Relaxed structures: P-421m AgYTe2(101) on P-3m1 CaZn2As2(0001)

1 cell of AgYTe2(101) on 4 of CaZn2As2(0001), with [010] along [1-100]; the film is strained by +0.5% and −2.7% in the plane and +0.9% along its normal. The learned potential PET-MAD placed the film on the substrate, for up to three pairs of terminations. DFT then relaxed up to 6 Å on each side of the interface, with the rest of the substrate held and the rest of the film rigid, and the same atoms of each slab alone.

The interface (12 Ag, 32 As, 16 Ca, 24 Te, 12 Y and 32 Zn atoms), relaxed in r2SCAN+rVV10:
128
Lattice="0 7.1596 0 -8.2672 0 0 0 0 64" pbc="T T F"
Zn -6.2 1.195 7.079
Zn -2.067 1.195 7.079
Zn -4.133 4.774 7.079
Zn 0 4.774 7.079
As -4.136 2.387 7.453
As -0.003 2.387 7.453
As -6.203 5.967 7.453
As -2.07 5.967 7.453
Ca -8.265 0.005 9.393
Ca -4.131 0.005 9.393
Ca -6.198 3.585 9.393
Ca -2.064 3.585 9.393
As -6.2 1.193 11.194
As -2.067 1.193 11.194
As -4.134 4.773 11.194
As 0 4.773 11.194
Zn -4.134 2.386 11.961
Zn 0 2.386 11.961
Zn -6.2 5.966 11.961
Zn -2.067 5.966 11.961
Zn -6.2 1.193 13.775
Zn -2.067 1.193 13.775
Zn -4.134 4.773 13.775
Zn 0 4.773 13.775
As -4.134 2.386 14.547
As 0 2.386 14.547
As -6.2 5.966 14.547
As -2.067 5.966 14.547
Ca -4.134 0 16.349
Ca 0 0 16.349
Ca -6.2 3.58 16.349
Ca -2.067 3.58 16.349
As -6.2 1.193 18.151
As -2.067 1.193 18.151
As -4.134 4.773 18.151
As 0 4.773 18.151
Zn -4.134 2.386 18.924
Zn 0 2.386 18.924
Zn -6.2 5.966 18.924
Zn -2.067 5.966 18.924
Zn -6.2 1.193 20.738
Zn -2.067 1.193 20.738
Zn -4.134 4.773 20.738
Zn 0 4.773 20.738
As -4.134 2.386 21.51
As 0 2.386 21.51
As -6.2 5.966 21.51
As -2.067 5.966 21.51
Ca -4.134 0 23.312
Ca 0 0 23.312
Ca -6.2 3.58 23.312
Ca -2.067 3.58 23.312
As -6.2 1.193 25.114
As -2.067 1.193 25.114
As -4.134 4.773 25.114
As 0 4.773 25.114
Zn -4.134 2.386 25.886
Zn 0 2.386 25.886
Zn -6.2 5.966 25.886
Zn -2.067 5.966 25.886
Zn -6.2 1.193 27.701
Zn -2.067 1.193 27.701
Zn -4.134 4.773 27.701
Zn 0 4.773 27.701
As -8.254 2.374 28.464
As -4.144 2.374 28.458
As -6.21 5.967 28.484
As -2.058 5.975 28.46
Ca -2.054 3.591 30.189
Ca -8.264 0.014 30.322
Ca -6.192 3.594 30.264
Ca -4.136 7.131 30.263
As -2.135 1.248 31.996
As -4.072 4.75 31.985
As -8.229 4.758 32.134
As -6.279 1.197 32.557
Zn -4.157 2.415 32.604
Zn -2.086 6.005 32.643
Zn -0.134 2.413 32.668
Zn -6.072 5.871 32.844
Ag -8.097 4.195 34.842
Te -1.457 6.588 35.145
Te -5.538 5.409 35.405
Y -7.033 0.748 35.565
Y -2.884 4.378 36.489
Te -4.773 2.135 37.117
Te -0.381 2.818 37.229
Ag -2.39 0.761 37.409
Te -7.231 6.504 38.624
Ag -5.398 4.32 38.984
Te -2.878 5.679 39.129
Y -4.816 0.71 39.803
Y -0.354 4.301 40.161
Ag -8.108 0.721 40.944
Te -2.294 2.179 41.019
Te -6.221 2.858 41.297
Te -4.68 6.439 42.566
Te -0.334 5.756 42.84
Ag -2.79 4.299 42.917
Y -2.274 0.727 43.701
Y -6.163 4.301 44.081
Ag -5.65 0.721 44.864
Te -8.104 2.179 44.939
Te -3.763 2.858 45.217
Te -2.222 6.439 46.486
Ag -0.332 4.299 46.837
Te -6.144 5.756 46.76
Y -8.084 0.727 47.621
Y -3.706 4.301 48
Ag -3.193 0.721 48.783
Te -5.646 2.179 48.859
Te -1.306 2.858 49.137
Te -8.032 6.439 50.406
Te -3.686 5.756 50.68
Ag -6.142 4.299 50.757
Y -5.626 0.727 51.541
Y -1.248 4.301 51.92
Ag -0.749 0.69 52.67
Te -3.183 2.192 52.684
Te -7.119 2.842 53.002
Te -5.438 6.408 54.35
Te -1.231 5.813 54.614
Ag -3.586 4.258 54.671
Y -3.053 1.018 55.411
Y -7.121 4.171 55.69
Ag -6.458 1.095 56.058
Te -0.611 2.092 56.848
Te -4.633 3.032 56.971

The strained slab of P-421m AgYTe2(101) alone (12 Ag, 24 Te and 12 Y atoms), relaxed in r2SCAN+rVV10:
48
Lattice="0 7.1596 0 -8.2672 0 0 0 0 35.84" pbc="T T F"
Te -1.363 6.633 6.772
Te -5.35 5.683 6.928
Ag -7.796 4.706 7.684
Y -7.126 0.592 8.078
Y -2.906 4.614 8.373
Ag -2.363 0.661 9.098
Te -4.731 2.239 9.119
Te -0.523 2.845 9.406
Te -7.107 6.439 10.777
Ag -5.227 4.267 11.082
Te -2.793 5.788 11.103
Y -4.713 0.8 11.818
Y -0.343 4.306 12.233
Ag -8.097 0.725 13.016
Te -2.284 2.183 13.091
Te -6.21 2.863 13.37
Te -4.669 6.444 14.638
Te -0.324 5.76 14.913
Ag -2.78 4.303 14.99
Y -2.264 0.731 15.774
Y -6.153 4.306 16.153
Ag -5.64 0.725 16.936
Te -8.093 2.183 17.011
Te -3.753 2.863 17.29
Te -2.212 6.444 18.558
Te -6.133 5.76 18.833
Ag -0.322 4.303 18.91
Y -8.073 0.731 19.694
Y -3.695 4.306 20.073
Ag -3.182 0.725 20.856
Te -5.636 2.183 20.931
Te -1.295 2.863 21.21
Te -8.021 6.444 22.478
Ag -6.131 4.303 22.83
Te -3.676 5.76 22.753
Y -5.616 0.731 23.613
Y -1.238 4.306 23.993
Ag -0.739 0.695 24.742
Te -3.172 2.197 24.757
Te -7.108 2.846 25.075
Te -5.427 6.412 26.422
Ag -3.575 4.263 26.743
Te -1.22 5.817 26.686
Y -3.043 1.023 27.484
Y -7.111 4.176 27.762
Ag -6.447 1.1 28.13
Te -0.6 2.097 28.921
Te -4.622 3.037 29.044
